Relaxed structures from a DFT study of Si(CH3)(OC(CH3)(CHC(CH3)(O))) adsorbed on Ni(111)

They can include metastable forms and reference structures, such as a clean host or a free molecule. Learned potentials proposed many of the starting structures, and made any amorphous part.

A slab (C6H10Ni64O2Si, net moment 37.8 μB), relaxed in rev-vdW-DF2 with the first 32 atoms held:
83
Lattice="9.8909 0 0 -4.9455 8.5658 0 0 0 22.5" pbc="T T F"
Ni 0 0 6
Ni 2.473 0 6
Ni 4.946 0 6
Ni 7.418 0 6
Ni -1.236 2.141 6
Ni 1.236 2.141 6
Ni 3.709 2.141 6
Ni 6.182 2.141 6
Ni -2.473 4.283 6
Ni 0 4.283 6
Ni 2.473 4.283 6
Ni 4.946 4.283 6
Ni -3.709 6.424 6
Ni -1.236 6.424 6
Ni 1.236 6.424 6
Ni 3.709 6.424 6
Ni 0 1.428 8.019
Ni 2.473 1.428 8.019
Ni 4.946 1.428 8.019
Ni 7.418 1.428 8.019
Ni -1.236 3.569 8.019
Ni 1.236 3.569 8.019
Ni 3.709 3.569 8.019
Ni 6.182 3.569 8.019
Ni -2.473 5.71 8.019
Ni 0 5.71 8.019
Ni 2.473 5.71 8.019
Ni 4.946 5.71 8.019
Ni -3.709 7.852 8.019
Ni -1.236 7.852 8.019
Ni 1.236 7.852 8.019
Ni 3.709 7.852 8.019
Ni 1.242 0.711 10.023
Ni 0.006 2.844 10.024
Ni 4.946 2.85 10.031
Ni -1.226 4.99 10.014
Ni 1.247 4.999 10.026
Ni 3.707 4.994 10.008
Ni 6.185 4.999 10.018
Ni -2.467 7.139 10.018
Ni 0.009 7.142 10.028
Ni 4.947 7.142 10.012
Ni 2.471 7.162 10.049
Ni 3.729 0.705 10.057
Ni 6.188 0.71 10.059
Ni 8.641 0.697 10.075
Ni 2.5 2.836 10.066
Ni 7.407 2.839 10.05
Ni 1.242 2.138 12.028
Ni -1.208 2.166 12.02
Ni -2.453 4.314 12.006
Ni 0.009 4.281 12.022
Ni 2.472 4.289 12.024
Ni 4.945 4.336 11.992
Ni -3.701 6.436 12.038
Ni -1.244 6.402 12.004
Ni 1.243 6.388 12.019
Ni 3.705 6.399 12.014
Ni -2.477 8.56 12.006
Ni 0.035 0.007 12.072
Ni 3.712 2.166 12.12
Ni 6.191 2.218 12.062
Ni 0.004 8.493 12.114
Ni 7.434 0.046 12.256
O 4.959 1.881 13.669
Si 4.625 7.223 13.849
C 4.932 0.568 14
C 1.228 8.363 14.026
C 7.503 0.337 14.255
H 1.107 7.331 14.376
H 2.852 0.558 14.572
H -1.132 2.058 14.593
H 7.011 2.451 14.556
H 6.488 5.872 14.832
O 3.459 7.995 14.81
C 3.814 0.15 14.921
C 7.749 1.7 14.857
H -1.206 7.622 14.986
C 5.621 6.419 15.228
H 4.97 5.71 15.765
H 4.014 0.553 15.931
H -3.928 7.187 15.94
H 7.72 1.583 15.957

A slab (C6H10Ni64O2Si, net moment 37.5 μB), relaxed in rev-vdW-DF2 with the first 32 atoms held:
83
Lattice="9.8909 0 0 -4.9455 8.5658 0 0 0 22.5" pbc="T T F"
Ni 0 0 6
Ni 2.473 0 6
Ni 4.946 0 6
Ni 7.418 0 6
Ni -1.236 2.141 6
Ni 1.236 2.141 6
Ni 3.709 2.141 6
Ni 6.182 2.141 6
Ni -2.473 4.283 6
Ni 0 4.283 6
Ni 2.473 4.283 6
Ni 4.946 4.283 6
Ni -3.709 6.424 6
Ni -1.236 6.424 6
Ni 1.236 6.424 6
Ni 3.709 6.424 6
Ni 0 1.428 8.019
Ni 2.473 1.428 8.019
Ni 4.946 1.428 8.019
Ni 7.418 1.428 8.019
Ni -1.236 3.569 8.019
Ni 1.236 3.569 8.019
Ni 3.709 3.569 8.019
Ni 6.182 3.569 8.019
Ni -2.473 5.71 8.019
Ni 0 5.71 8.019
Ni 2.473 5.71 8.019
Ni 4.946 5.71 8.019
Ni -3.709 7.852 8.019
Ni -1.236 7.852 8.019
Ni 1.236 7.852 8.019
Ni 3.709 7.852 8.019
Ni 1.248 0.7 10.037
Ni 3.699 0.713 10.041
Ni 6.185 0.715 10.026
Ni 8.658 0.717 10.007
Ni 0.017 2.845 10.05
Ni 4.934 2.848 10.044
Ni 2.467 2.851 10.035
Ni 7.422 2.86 10.024
Ni 1.244 4.99 10.036
Ni 6.192 4.994 10.022
Ni 0 7.137 10.018
Ni 2.487 7.139 10.021
Ni 4.96 7.127 10.005
Ni -1.207 4.984 10.066
Ni 3.704 4.984 10.056
Ni -2.466 7.154 10.058
Ni 4.966 0.003 12.005
Ni 7.414 0.017 12.028
Ni 6.192 2.148 12.027
Ni 8.625 2.132 12.003
Ni 3.734 2.159 12.045
Ni -2.454 4.283 12.032
Ni 4.983 4.287 12.025
Ni -1.219 6.431 12.028
Ni 3.731 6.442 12.029
Ni 1.249 6.481 11.993
Ni 4.899 8.554 12.009
Ni 1.202 2.065 12.08
Ni 0.027 4.305 12.123
Ni 2.51 4.344 12.078
Ni -3.677 6.396 12.062
Ni -2.441 8.553 12.232
O 1.389 3.973 13.669
C 2.382 1.782 13.827
Si 5.308 7.347 13.842
H 3.357 2.344 13.897
C 1.226 2.664 13.992
C 2.52 0.368 14.209
H 4.675 0.466 14.515
H -0.769 3.012 14.693
H 3.44 6.022 14.846
O -3.518 8.285 14.779
H -1.011 7.443 14.873
C -1.158 8.53 14.931
C 0.12 2.437 14.988
H -0.14 1.381 15.094
C 4.253 6.652 15.234
H 3.819 7.479 15.818
H 4.888 6.05 15.904
H 3.688 0.244 15.997
H 0.462 2.812 15.97

A slab (C6H10Ni64O2Si, net moment 37.5 μB), relaxed in rev-vdW-DF2 with the first 32 atoms held:
83
Lattice="9.8909 0 0 -4.9455 8.5658 0 0 0 22.5" pbc="T T F"
Ni 0 0 6
Ni 2.473 0 6
Ni 4.946 0 6
Ni 7.418 0 6
Ni -1.236 2.141 6
Ni 1.236 2.141 6
Ni 3.709 2.141 6
Ni 6.182 2.141 6
Ni -2.473 4.283 6
Ni 0 4.283 6
Ni 2.473 4.283 6
Ni 4.946 4.283 6
Ni -3.709 6.424 6
Ni -1.236 6.424 6
Ni 1.236 6.424 6
Ni 3.709 6.424 6
Ni 0 1.428 8.019
Ni 2.473 1.428 8.019
Ni 4.946 1.428 8.019
Ni 7.418 1.428 8.019
Ni -1.236 3.569 8.019
Ni 1.236 3.569 8.019
Ni 3.709 3.569 8.019
Ni 6.182 3.569 8.019
Ni -2.473 5.71 8.019
Ni 0 5.71 8.019
Ni 2.473 5.71 8.019
Ni 4.946 5.71 8.019
Ni -3.709 7.852 8.019
Ni -1.236 7.852 8.019
Ni 1.236 7.852 8.019
Ni 3.709 7.852 8.019
Ni 1.238 0.715 10.018
Ni 3.719 0.71 10.036
Ni 6.183 0.721 10.035
Ni 8.651 0.723 10.041
Ni 7.436 2.852 10.037
Ni -1.219 4.99 10.005
Ni 1.244 4.989 10.022
Ni 3.707 4.991 10.024
Ni 6.181 4.992 10.007
Ni -2.466 7.125 10.021
Ni 4.946 7.135 10.026
Ni 2.473 7.152 10.044
Ni -0.01 2.841 10.058
Ni 2.498 2.836 10.066
Ni 4.963 2.846 10.05
Ni 0.008 7.149 10.056
Ni 1.24 2.124 12.028
Ni -2.485 4.329 12.009
Ni 2.483 4.267 12.032
Ni 4.94 4.314 12.003
Ni -1.24 6.397 12.029
Ni 1.252 6.39 12.025
Ni 3.708 6.413 12.027
Ni 6.165 6.419 12.028
Ni -2.515 8.526 11.993
Ni 2.471 8.536 12.045
Ni 4.953 8.547 12.005
Ni 3.704 2.107 12.123
Ni 6.232 2.21 12.08
Ni 0.041 4.27 12.062
Ni -0.034 8.503 12.077
Ni -1.209 2.121 12.233
O 4.672 1.093 13.668
C 7.067 1.331 13.828
Si -1.235 4.581 13.843
H 7.067 0.206 13.898
C 5.724 1.89 13.993
C 8.359 1.92 14.21
H 9.354 0.005 14.517
H 4.427 3.448 14.688
O -1.516 3.19 14.78
H -1.003 6.858 14.846
C -0.548 1.024 14.932
H 0.467 1.442 14.873
C 5.366 2.961 14.988
H 6.152 3.71 15.102
C -1.159 5.842 15.234
H -2.101 5.819 15.806
H -0.333 5.583 15.916
H 9.053 0.972 15.999
H 5.202 2.475 15.967

A slab (C6H10Ni64O2Si, net moment 37.8 μB), relaxed in rev-vdW-DF2 with the first 32 atoms held:
83
Lattice="9.8909 0 0 -4.9455 8.5658 0 0 0 22.5" pbc="T T F"
Ni 0 0 6
Ni 2.473 0 6
Ni 4.946 0 6
Ni 7.418 0 6
Ni -1.236 2.141 6
Ni 1.236 2.141 6
Ni 3.709 2.141 6
Ni 6.182 2.141 6
Ni -2.473 4.283 6
Ni 0 4.283 6
Ni 2.473 4.283 6
Ni 4.946 4.283 6
Ni -3.709 6.424 6
Ni -1.236 6.424 6
Ni 1.236 6.424 6
Ni 3.709 6.424 6
Ni 0 1.428 8.019
Ni 2.473 1.428 8.019
Ni 4.946 1.428 8.019
Ni 7.418 1.428 8.019
Ni -1.236 3.569 8.019
Ni 1.236 3.569 8.019
Ni 3.709 3.569 8.019
Ni 6.182 3.569 8.019
Ni -2.473 5.71 8.019
Ni 0 5.71 8.019
Ni 2.473 5.71 8.019
Ni 4.946 5.71 8.019
Ni -3.709 7.852 8.019
Ni -1.236 7.852 8.019
Ni 1.236 7.852 8.019
Ni 3.709 7.852 8.019
Ni 6.183 0.7 10.006
Ni 8.659 0.706 10.017
Ni 0.009 2.852 10.027
Ni 4.933 2.857 10.046
Ni 7.423 2.861 9.999
Ni 6.182 4.994 10.025
Ni -2.467 7.142 10.024
Ni 0 7.136 10.021
Ni 2.482 7.125 10.02
Ni 4.958 7.132 10.018
Ni 1.246 0.737 10.056
Ni 3.714 0.741 10.056
Ni 2.481 2.862 10.078
Ni -1.213 4.984 10.051
Ni 1.254 4.981 10.057
Ni 3.711 4.979 10.052
Ni 4.947 0.002 12.019
Ni 6.211 2.088 11.98
Ni 8.613 2.096 11.988
Ni 7.408 4.287 12.033
Ni -3.691 6.441 12.034
Ni -1.236 6.427 12.015
Ni 3.736 6.448 12.011
Ni 1.232 6.457 11.997
Ni 2.474 8.544 12.022
Ni 4.943 8.543 12.016
Ni -2.46 8.561 12.021
Ni 1.2 2.104 12.091
Ni -0.033 4.258 12.069
Ni 5.004 4.31 12.101
Ni 3.715 2.149 12.237
Ni 2.536 4.346 12.168
O 0.679 3.267 13.68
Si 6.199 3.244 13.841
C 3.017 3.804 14.094
C 1.628 4.145 14.055
C 3.627 2.466 14.219
H 3.642 4.595 14.523
H 0.205 5.72 14.503
H 1.844 1.286 14.642
O 4.92 2.586 14.746
H 3.392 0.41 14.833
H -1.471 3.669 14.898
C 1.15 5.309 14.89
H 1.901 6.11 14.929
C 2.887 1.377 14.969
C 7.383 3.611 15.251
H 7.11 4.572 15.717
H 0.973 4.947 15.92
H 2.905 1.627 16.047
H 7.292 2.816 16.009

A slab (C6H10Ni64O2Si, net moment 37.7 μB), relaxed in rev-vdW-DF2 with the first 32 atoms held:
83
Lattice="9.8909 0 0 -4.9455 8.5658 0 0 0 22.5" pbc="T T F"
Ni 0 0 6
Ni 2.473 0 6
Ni 4.946 0 6
Ni 7.418 0 6
Ni -1.236 2.141 6
Ni 1.236 2.141 6
Ni 3.709 2.141 6
Ni 6.182 2.141 6
Ni -2.473 4.283 6
Ni 0 4.283 6
Ni 2.473 4.283 6
Ni 4.946 4.283 6
Ni -3.709 6.424 6
Ni -1.236 6.424 6
Ni 1.236 6.424 6
Ni 3.709 6.424 6
Ni 0 1.428 8.019
Ni 2.473 1.428 8.019
Ni 4.946 1.428 8.019
Ni 7.418 1.428 8.019
Ni -1.236 3.569 8.019
Ni 1.236 3.569 8.019
Ni 3.709 3.569 8.019
Ni 6.182 3.569 8.019
Ni -2.473 5.71 8.019
Ni 0 5.71 8.019
Ni 2.473 5.71 8.019
Ni 4.946 5.71 8.019
Ni -3.709 7.852 8.019
Ni -1.236 7.852 8.019
Ni 1.236 7.852 8.019
Ni 3.709 7.852 8.019
Ni 6.174 0.695 10.043
Ni 8.667 0.716 10.026
Ni 4.95 2.842 10.017
Ni 0.011 2.856 10.033
Ni 2.473 2.851 10.026
Ni 7.431 2.85 10.019
Ni 1.232 4.994 10.011
Ni 3.705 4.995 10.025
Ni 6.192 4.992 10.015
Ni 2.476 7.14 10.009
Ni 4.948 7.139 10.018
Ni 1.266 0.702 10.067
Ni 3.709 0.692 10.065
Ni -1.222 5.008 10.056
Ni -2.459 7.139 10.05
Ni -0.021 7.142 10.071
Ni 0 0.001 12.024
Ni -1.218 2.139 12.029
Ni 1.237 2.135 12.03
Ni 3.702 2.168 11.997
Ni 6.204 2.15 12.005
Ni 7.415 4.242 12.006
Ni 2.472 4.285 12.038
Ni 4.934 4.273 12.001
Ni 1.272 6.434 11.999
Ni 3.713 6.424 12.019
Ni 6.141 6.407 11.982
Ni 2.515 8.56 12.013
Ni 5.007 0.008 12.118
Ni 0.019 4.263 12.104
Ni -1.313 6.361 12.21
Ni -2.463 8.53 12.206
Si 0.78 5.425 13.884
O 4.79 0.363 14.008
C -2.232 7.735 14.123
C -1.711 6.354 14.17
C 3.537 0.335 14.321
H 6.175 5.509 14.387
H -2.391 4.311 14.506
H -3.263 7.828 14.489
C -2.688 5.345 14.748
H 3.472 2.422 14.824
O -0.458 6.161 14.77
H 2.931 4.696 14.915
C 3.011 1.479 15.147
H 1.917 1.561 15.09
C 1.966 5.056 15.293
H -2.675 5.451 15.849
H 2.125 5.989 15.858
H 1.534 4.306 15.975
H 3.298 1.3 16.199
